Relaxed structures from a DFT study of CHCHCHCHCH adsorbed on Co/Si-terminated CoSi(100)

They can include metastable forms and reference structures, such as a clean host or a free molecule. Learned potentials proposed many of the starting structures, and made any amorphous part.

A slab (C5Co48H5Si48), relaxed in rev-vdW-DF2 with the first 48 atoms held:
106
Lattice="12.4992 0 0 -3.1248 9.3744 0 0 0 22.5" pbc="T T F"
Co 0 2.219 6
Co 6.25 2.219 6
Co 3.125 5.344 6
Co 9.374 5.344 6
Co 0 8.469 6
Co 6.25 8.469 6
Si 0.983 0 6.055
Si 7.232 0 6.055
Si 4.107 3.125 6.055
Si 10.357 3.125 6.055
Si 0.983 6.25 6.055
Si 7.232 6.25 6.055
Si 4.687 0.58 6.874
Si 10.937 0.58 6.874
Co 2.468 1.562 6.929
Co 8.718 1.562 6.929
Si 1.562 3.704 6.874
Si 7.812 3.704 6.874
Co -0.657 4.687 6.929
Co 5.593 4.687 6.929
Si -1.562 6.829 6.874
Si 4.687 6.829 6.874
Co 2.468 7.812 6.929
Co 8.718 7.812 6.929
Co 4.687 2.468 8.21
Co 10.937 2.468 8.21
Co 1.562 5.593 8.21
Co 7.812 5.593 8.21
Co -1.562 8.718 8.21
Co 4.687 8.718 8.21
Si 0.58 1.562 8.264
Si 6.829 1.562 8.264
Si 3.704 4.687 8.264
Si 9.954 4.687 8.264
Si 0.58 7.812 8.264
Si 6.829 7.812 8.264
Co 5.344 0 9.139
Co 11.594 0 9.139
Si 3.125 0.983 9.084
Si 9.374 0.983 9.084
Co 2.219 3.125 9.139
Co 8.469 3.125 9.139
Si 0 4.107 9.084
Si 6.25 4.107 9.084
Co -0.906 6.25 9.139
Co 5.344 6.25 9.139
Si 3.125 7.232 9.084
Si 9.374 7.232 9.084
Co 0.007 2.213 10.419
Co 6.269 2.234 10.428
Co 3.139 5.344 10.422
Co 9.396 5.348 10.419
Co 0.012 8.464 10.416
Co 6.255 8.461 10.416
Si 7.231 0.004 10.479
Si 4.113 3.134 10.49
Si 10.355 3.128 10.49
Si 0.983 6.25 10.493
Si 7.237 6.241 10.508
Si -2.147 9.366 10.494
Si 4.688 0.565 11.297
Si 10.947 0.572 11.3
Co 2.478 1.535 11.3
Co 8.731 1.537 11.302
Si 1.566 3.694 11.29
Si 7.828 3.697 11.304
Co -0.638 4.656 11.307
Si -1.551 6.813 11.301
Si 4.693 6.818 11.322
Co 2.482 7.792 11.307
Co 5.606 4.681 11.382
Co 8.735 7.778 11.387
Co 4.725 2.464 12.582
Co 10.979 2.497 12.6
Co 1.626 5.62 12.611
Co 7.835 5.565 12.618
Co -1.516 8.726 12.591
Co 4.704 8.745 12.592
Si 6.803 7.816 12.723
Si 0.602 1.538 12.845
Si 6.85 1.547 12.848
Si 3.733 4.687 12.795
Si 0.608 7.807 12.838
Si 9.974 4.691 12.869
Co 2.216 3.077 13.381
Co 8.477 3.061 13.398
Co -0.869 6.186 13.389
Co 2.199 9.332 13.422
Co 11.534 0.001 13.463
Si 3.204 0.945 13.456
Si 9.447 0.954 13.459
Si 0.111 4.058 13.453
Si 3.194 7.231 13.48
Si 6.332 3.956 13.595
Co 5.305 6.237 13.578
Si 9.547 7.189 13.604
H 7.681 5.744 14.949
C 5.332 4.729 15.008
C 8.806 8.037 15.111
H 4.414 4.231 15.344
C 6.981 6.473 15.378
C 5.686 5.959 15.629
H 9.42 8.811 15.599
C 7.595 7.692 15.723
H 5.011 6.451 16.337
H 7.104 8.387 16.416

A slab (C5Co48H5Si48), relaxed in rev-vdW-DF2 with the first 48 atoms held:
106
Lattice="12.4992 0 0 -3.1248 9.3744 0 0 0 22.5" pbc="T T F"
Co 0 2.219 6
Co 6.25 2.219 6
Co 3.125 5.344 6
Co 9.374 5.344 6
Co 0 8.469 6
Co 6.25 8.469 6
Si 0.983 0 6.055
Si 7.232 0 6.055
Si 4.107 3.125 6.055
Si 10.357 3.125 6.055
Si 0.983 6.25 6.055
Si 7.232 6.25 6.055
Si 4.687 0.58 6.874
Si 10.937 0.58 6.874
Co 2.468 1.562 6.929
Co 8.718 1.562 6.929
Si 1.562 3.704 6.874
Si 7.812 3.704 6.874
Co -0.657 4.687 6.929
Co 5.593 4.687 6.929
Si -1.562 6.829 6.874
Si 4.687 6.829 6.874
Co 2.468 7.812 6.929
Co 8.718 7.812 6.929
Co 4.687 2.468 8.21
Co 10.937 2.468 8.21
Co 1.562 5.593 8.21
Co 7.812 5.593 8.21
Co -1.562 8.718 8.21
Co 4.687 8.718 8.21
Si 0.58 1.562 8.264
Si 6.829 1.562 8.264
Si 3.704 4.687 8.264
Si 9.954 4.687 8.264
Si 0.58 7.812 8.264
Si 6.829 7.812 8.264
Co 5.344 0 9.139
Co 11.594 0 9.139
Si 3.125 0.983 9.084
Si 9.374 0.983 9.084
Co 2.219 3.125 9.139
Co 8.469 3.125 9.139
Si 0 4.107 9.084
Si 6.25 4.107 9.084
Co -0.906 6.25 9.139
Co 5.344 6.25 9.139
Si 3.125 7.232 9.084
Si 9.374 7.232 9.084
Co 0.008 2.217 10.424
Co 6.277 2.211 10.408
Co 3.134 5.347 10.399
Co 9.388 5.343 10.427
Co 0.016 8.486 10.434
Co 6.259 8.458 10.423
Si 0.987 0.014 10.507
Si 4.114 3.1 10.479
Si 10.359 3.121 10.497
Si 0.978 6.268 10.473
Si 7.234 6.255 10.488
Si 4.109 9.356 10.505
Si 4.702 0.563 11.307
Si 10.935 0.565 11.3
Co 8.737 1.521 11.312
Si 1.558 3.701 11.307
Si 7.833 3.687 11.29
Co -0.649 4.677 11.303
Co 5.609 4.656 11.317
Si -1.559 6.837 11.306
Si 4.703 6.801 11.341
Co 2.481 7.785 11.322
Co 8.729 7.789 11.314
Co 2.475 1.569 11.383
Co 4.728 2.439 12.58
Co 10.994 2.493 12.619
Si 3.687 4.701 12.638
Co 1.584 5.64 12.56
Co 7.864 5.624 12.604
Co 4.711 8.669 12.622
Co -1.512 8.756 12.626
Si 0.614 1.587 12.825
Si 9.989 4.682 12.842
Si 6.874 1.524 12.864
Si 0.598 7.826 12.879
Si 6.831 7.751 12.884
Co 8.493 3.062 13.387
Si 6.423 4.029 13.425
Co -0.924 6.219 13.419
Co 2.22 9.335 13.414
Co 8.454 9.33 13.392
Si 9.465 0.916 13.464
Co 2.251 3.205 13.547
Si 0.074 4.125 13.461
Si 9.466 7.217 13.467
Si 3.229 0.92 13.633
Co 5.31 6.041 13.574
Si 3.084 7.187 13.609
H 4.553 3.062 14.822
C 3.748 3.794 15.003
C 2.332 1.808 15.068
C 3.99 6.471 15.085
C 4.375 5.127 15.322
H 1.444 1.314 15.483
C 2.603 3.128 15.548
H 4.418 7.214 15.771
H 5.098 5.002 16.143
H 1.924 3.621 16.253

A slab (C5Co48H5Si48), relaxed in rev-vdW-DF2 with the first 48 atoms held:
106
Lattice="12.4992 0 0 -3.1248 9.3744 0 0 0 22.5" pbc="T T F"
Co 0 2.219 6
Co 6.25 2.219 6
Co 3.125 5.344 6
Co 9.374 5.344 6
Co 0 8.469 6
Co 6.25 8.469 6
Si 0.983 0 6.055
Si 7.232 0 6.055
Si 4.107 3.125 6.055
Si 10.357 3.125 6.055
Si 0.983 6.25 6.055
Si 7.232 6.25 6.055
Si 4.687 0.58 6.874
Si 10.937 0.58 6.874
Co 2.468 1.562 6.929
Co 8.718 1.562 6.929
Si 1.562 3.704 6.874
Si 7.812 3.704 6.874
Co -0.657 4.687 6.929
Co 5.593 4.687 6.929
Si -1.562 6.829 6.874
Si 4.687 6.829 6.874
Co 2.468 7.812 6.929
Co 8.718 7.812 6.929
Co 4.687 2.468 8.21
Co 10.937 2.468 8.21
Co 1.562 5.593 8.21
Co 7.812 5.593 8.21
Co -1.562 8.718 8.21
Co 4.687 8.718 8.21
Si 0.58 1.562 8.264
Si 6.829 1.562 8.264
Si 3.704 4.687 8.264
Si 9.954 4.687 8.264
Si 0.58 7.812 8.264
Si 6.829 7.812 8.264
Co 5.344 0 9.139
Co 11.594 0 9.139
Si 3.125 0.983 9.084
Si 9.374 0.983 9.084
Co 2.219 3.125 9.139
Co 8.469 3.125 9.139
Si 0 4.107 9.084
Si 6.25 4.107 9.084
Co -0.906 6.25 9.139
Co 5.344 6.25 9.139
Si 3.125 7.232 9.084
Si 9.374 7.232 9.084
Co 0.024 2.227 10.416
Co 6.264 2.217 10.428
Co 3.134 5.337 10.421
Co 9.387 5.343 10.414
Co 0.014 8.465 10.421
Co 6.264 8.476 10.429
Si 0.983 0.002 10.486
Si 7.236 0.008 10.5
Si 4.107 3.124 10.495
Si 10.361 3.122 10.495
Si 0.98 6.239 10.499
Si 7.23 6.251 10.477
Si 4.697 0.568 11.299
Si 10.95 0.572 11.296
Co 2.483 1.53 11.31
Si 1.571 3.688 11.309
Si 7.82 3.692 11.309
Co 5.606 4.662 11.31
Si -1.545 6.823 11.3
Si 4.688 6.814 11.301
Co 2.481 7.782 11.308
Co 8.732 7.787 11.293
Co 8.728 1.552 11.381
Co -0.634 4.663 11.371
Co 4.745 2.491 12.611
Co 10.969 2.455 12.579
Co 1.591 5.593 12.612
Co 7.841 5.618 12.584
Co -1.518 8.734 12.594
Co 4.722 8.718 12.607
Si 9.96 4.72 12.718
Si 6.869 1.576 12.842
Si 3.725 4.671 12.843
Si 0.602 7.784 12.839
Si 6.855 7.781 12.835
Si 0.595 1.56 12.862
Co 2.236 3.058 13.399
Co 5.325 6.196 13.417
Co 2.216 9.323 13.393
Co 8.483 9.303 13.382
Si 3.23 0.932 13.455
Co 8.488 3.181 13.531
Si 6.339 4.097 13.489
Co -0.969 6.257 13.514
Si 3.203 7.184 13.461
Si 9.44 7.206 13.456
Si 9.452 0.795 13.564
Si 0.109 4.027 13.62
H 10.799 2.646 14.912
C 8.842 1.812 15.014
C -0.554 4.942 15.124
C 9.777 2.859 15.256
H 0.253 5.567 15.543
H 7.968 1.64 15.65
C 9.674 4.102 15.915
C 10.752 5.004 15.899
H 8.757 4.374 16.444
H -1.831 5.869 16.568

A slab (C5Co48H5Si48), relaxed in rev-vdW-DF2 with the first 48 atoms held:
106
Lattice="12.4992 0 0 -3.1248 9.3744 0 0 0 22.5" pbc="T T F"
Co 0 2.219 6
Co 6.25 2.219 6
Co 3.125 5.344 6
Co 9.374 5.344 6
Co 0 8.469 6
Co 6.25 8.469 6
Si 0.983 0 6.055
Si 7.232 0 6.055
Si 4.107 3.125 6.055
Si 10.357 3.125 6.055
Si 0.983 6.25 6.055
Si 7.232 6.25 6.055
Si 4.687 0.58 6.874
Si 10.937 0.58 6.874
Co 2.468 1.562 6.929
Co 8.718 1.562 6.929
Si 1.562 3.704 6.874
Si 7.812 3.704 6.874
Co -0.657 4.687 6.929
Co 5.593 4.687 6.929
Si -1.562 6.829 6.874
Si 4.687 6.829 6.874
Co 2.468 7.812 6.929
Co 8.718 7.812 6.929
Co 4.687 2.468 8.21
Co 10.937 2.468 8.21
Co 1.562 5.593 8.21
Co 7.812 5.593 8.21
Co -1.562 8.718 8.21
Co 4.687 8.718 8.21
Si 0.58 1.562 8.264
Si 6.829 1.562 8.264
Si 3.704 4.687 8.264
Si 9.954 4.687 8.264
Si 0.58 7.812 8.264
Si 6.829 7.812 8.264
Co 5.344 0 9.139
Co 11.594 0 9.139
Si 3.125 0.983 9.084
Si 9.374 0.983 9.084
Co 2.219 3.125 9.139
Co 8.469 3.125 9.139
Si 0 4.107 9.084
Si 6.25 4.107 9.084
Co -0.906 6.25 9.139
Co 5.344 6.25 9.139
Si 3.125 7.232 9.084
Si 9.374 7.232 9.084
Co 0.01 2.215 10.43
Co 6.26 2.222 10.4
Co 9.388 5.334 10.422
Co 3.138 5.355 10.429
Co 0.014 8.469 10.43
Co 6.277 8.466 10.405
Si 4.105 3.134 10.476
Si 10.358 3.128 10.492
Si 7.237 6.237 10.492
Si 0.985 6.265 10.51
Si -2.14 9.371 10.498
Si 4.11 9.359 10.478
Si 4.686 0.578 11.32
Si 10.953 0.563 11.3
Co 2.48 1.547 11.31
Co 8.742 1.541 11.309
Si 1.562 3.702 11.304
Si 7.824 3.676 11.339
Co -0.648 4.66 11.317
Co 5.605 4.658 11.313
Si -1.561 6.812 11.304
Si 4.696 6.822 11.284
Co 8.738 7.776 11.308
Co 2.469 7.825 11.398
Co 4.722 2.51 12.575
Co 10.968 2.487 12.62
Co 1.595 5.61 12.62
Co 7.839 5.557 12.595
Co -1.508 8.738 12.615
Co 4.737 8.705 12.562
Si 6.839 1.577 12.652
Si 0.606 1.551 12.847
Si 9.953 4.624 12.886
Si 3.721 4.676 12.857
Si 0.62 7.846 12.862
Si 6.872 7.784 12.855
Co 2.198 3.081 13.424
Co -0.921 6.202 13.396
Co 5.343 6.221 13.362
Co 8.48 9.311 13.397
Si 9.495 0.886 13.455
Si 3.196 0.989 13.484
Si 0.08 4.076 13.47
Si 9.461 7.169 13.463
Co 5.402 0.122 13.589
Co 8.411 2.918 13.588
Si 6.2 4.118 13.591
Si 3.206 7.076 13.574
C 2.574 8.077 15.036
H 4.534 8.985 15.039
C 7.171 3.561 15.084
C 3.472 9.175 15.255
C 6.261 1.162 15.367
C 7.348 2.199 15.412
H 1.683 7.9 15.646
H 7.698 4.327 15.664
H 5.289 1.477 15.757
H 8.116 1.966 16.164

A slab (C5Co48H5Si48), relaxed in rev-vdW-DF2 with the first 48 atoms held:
106
Lattice="12.4992 0 0 -3.1248 9.3744 0 0 0 22.5" pbc="T T F"
Co 0 2.219 6
Co 6.25 2.219 6
Co 3.125 5.344 6
Co 9.374 5.344 6
Co 0 8.469 6
Co 6.25 8.469 6
Si 0.983 0 6.055
Si 7.232 0 6.055
Si 4.107 3.125 6.055
Si 10.357 3.125 6.055
Si 0.983 6.25 6.055
Si 7.232 6.25 6.055
Si 4.687 0.58 6.874
Si 10.937 0.58 6.874
Co 2.468 1.562 6.929
Co 8.718 1.562 6.929
Si 1.562 3.704 6.874
Si 7.812 3.704 6.874
Co -0.657 4.687 6.929
Co 5.593 4.687 6.929
Si -1.562 6.829 6.874
Si 4.687 6.829 6.874
Co 2.468 7.812 6.929
Co 8.718 7.812 6.929
Co 4.687 2.468 8.21
Co 10.937 2.468 8.21
Co 1.562 5.593 8.21
Co 7.812 5.593 8.21
Co -1.562 8.718 8.21
Co 4.687 8.718 8.21
Si 0.58 1.562 8.264
Si 6.829 1.562 8.264
Si 3.704 4.687 8.264
Si 9.954 4.687 8.264
Si 0.58 7.812 8.264
Si 6.829 7.812 8.264
Co 5.344 0 9.139
Co 11.594 0 9.139
Si 3.125 0.983 9.084
Si 9.374 0.983 9.084
Co 2.219 3.125 9.139
Co 8.469 3.125 9.139
Si 0 4.107 9.084
Si 6.25 4.107 9.084
Co -0.906 6.25 9.139
Co 5.344 6.25 9.139
Si 3.125 7.232 9.084
Si 9.374 7.232 9.084
Co 0.012 2.222 10.419
Co 6.268 2.209 10.417
Co 3.14 5.349 10.411
Co 9.388 5.34 10.428
Co 0.016 8.475 10.426
Co 6.258 8.462 10.422
Si 0.985 0.007 10.497
Si 4.112 3.121 10.477
Si 10.359 3.124 10.5
Si 7.232 6.249 10.486
Si 0.984 6.255 10.482
Si 4.107 9.361 10.492
Si 4.696 0.569 11.307
Si 10.938 0.567 11.298
Co 8.738 1.535 11.304
Co 2.475 1.562 11.331
Si 1.552 3.683 11.344
Si 7.817 3.691 11.302
Co -0.646 4.66 11.33
Co 5.621 4.662 11.292
Si -1.558 6.832 11.292
Si 4.693 6.802 11.343
Co 2.482 7.784 11.329
Co 8.727 7.788 11.302
Co 4.735 2.491 12.586
Co 10.989 2.479 12.62
Co 1.587 5.611 12.556
Co 7.848 5.615 12.605
Co -1.512 8.748 12.613
Co 4.711 8.713 12.596
Si 3.728 4.673 12.711
Si 0.623 1.549 12.842
Si 6.865 1.537 12.841
Si 9.965 4.679 12.845
Si 6.835 7.772 12.832
Si 0.615 7.799 12.869
Co 8.464 3.065 13.401
Co -0.933 6.229 13.383
Si 9.459 7.204 13.45
Co 2.212 9.339 13.408
Co 8.449 9.318 13.399
Si 9.453 0.925 13.459
Si 3.228 0.962 13.495
Co 2.269 3.087 13.517
Si 6.349 4.042 13.475
Co 5.352 6.122 13.501
Si -0.066 4.085 13.604
Si 3.176 7.218 13.649
H 1.877 5.42 14.876
C 0.998 3.502 15.04
C 4.167 6.595 15.134
C 2.075 4.408 15.259
H 4.779 7.411 15.549
H 0.791 2.641 15.684
C 4.194 5.404 15.938
C 3.288 4.34 15.98
H 3.553 3.437 16.537
H 5.063 5.322 16.601
